Relaxed surfaces of Sr4RhO6 (R-3c)

Miller indices refer to the conventional cell with roughly a = 9.7 Å, c = 11.9 Å. A slab's termination, or an adsorbate's site, needn't be the most stable one. Unless it was free, the lattice is the bulk crystal's, which may come from another functional.

A (21-34) slab (60 O, 10 Rh and 40 Sr atoms, net moment 9.9 μB), relaxed in r2SCAN:
110
Lattice="6.84 0 0 -0.087 21.6935 0 0 0 27.5988" pbc="T T F"
O 6.176 18.529 8.06
O 0.325 21.369 8.626
Sr 0.908 16.85 8.883
Sr 1.681 13.075 9.119
O 2.98 15.436 9.089
Sr 1.818 3.25 9.296
O 1.525 8.331 9.293
O 2.659 10.859 9.336
Sr 5.031 14.258 9.344
Sr 4.129 18.007 9.341
O 1.857 19.032 9.324
Rh 6.708 19.743 9.438
O 3.849 2.309 9.514
Rh 3.238 8.955 9.617
O 4.809 20.329 9.747
Sr 2.555 21.461 9.738
O 5.026 9.529 9.848
O 6.329 12.325 9.817
O 3.813 6.954 9.899
Sr 4.818 4.75 10.259
Sr 5.875 0.928 10.356
O 0.237 15.009 10.37
O 6.328 18.076 10.632
Sr 0.585 10.268 10.668
O 1.319 1.871 11.063
O 2.671 4.377 11.201
Sr 1.708 6.727 11.236
O 0.363 20.736 11.239
Sr 4.122 11.43 11.377
O 1.867 12.723 11.432
O 2.919 9.099 11.518
Rh 3.301 2.388 11.572
Sr 5.157 7.907 11.639
Rh 6.721 13.302 11.578
O 4.753 13.891 11.678
Sr 1.549 18.719 11.738
Sr 2.498 15.169 11.822
O 3.649 17.475 11.757
O 3.836 0.403 11.87
O 6.27 5.775 11.949
O 5.238 2.979 11.985
Sr 4.999 19.799 12.287
Sr 5.869 16.268 12.381
O 6.313 11.589 12.663
O 0.377 8.472 12.766
Sr 0.661 3.7 12.937
Sr 1.61 0.202 13.261
O 0.33 14.259 13.337
O 1.308 17.057 13.467
O 2.845 2.523 13.599
Sr 4.068 4.819 13.567
O 1.855 6.102 13.641
O 2.759 19.574 13.646
Sr 5.007 1.333 13.831
Rh 6.715 6.733 13.799
Sr 1.583 12.133 13.768
Rh 3.251 17.58 13.799
O 4.735 7.364 13.958
Sr 2.522 8.647 14.032
O 3.745 10.943 14
O 3.744 15.585 13.953
O 5.194 18.103 14.132
Sr 4.979 13.264 14.337
O 6.172 20.901 14.261
Sr 5.928 9.766 14.662
O 6.212 4.994 14.832
O 0.277 1.878 14.936
Sr 0.634 18.892 15.218
Sr 1.504 15.36 15.312
O 0.319 7.692 15.65
O 1.352 10.487 15.614
O 2.754 13.063 15.729
O 2.853 17.684 15.841
Sr 4.005 19.991 15.777
Sr 4.953 16.441 15.861
O 1.75 21.269 15.921
Rh 6.709 0.164 16.021
Sr 1.432 5.559 15.96
Rh 3.289 11.079 16.027
O 3.671 4.367 16.08
O 4.722 0.743 16.167
Sr 2.468 2.037 16.222
Sr 4.882 6.739 16.363
O 3.918 9.089 16.398
O 6.139 14.424 16.36
O 5.27 11.595 16.536
Sr 6.004 3.198 16.93
O 0.175 17.084 16.967
Sr 0.715 12.538 17.243
O 6.266 20.15 17.229
Sr 1.772 8.716 17.34
O 2.776 6.512 17.7
O 0.261 1.142 17.782
O 1.563 3.937 17.751
Sr 3.947 13.699 17.861
O 1.694 14.831 17.852
Rh 3.352 4.511 17.981
O 2.74 11.157 18.085
Rh 6.635 15.416 18.16
O 3.931 2.607 18.263
O 5.064 5.135 18.306
Sr 4.772 10.217 18.303
O 4.645 16.128 18.275
Sr 2.374 17.153 18.258
Sr 1.472 20.902 18.255
Sr 4.909 0.392 18.48
O 3.522 19.724 18.51
Sr 5.595 18.31 18.716
O 6.177 13.791 18.973
O 0.326 16.631 19.539
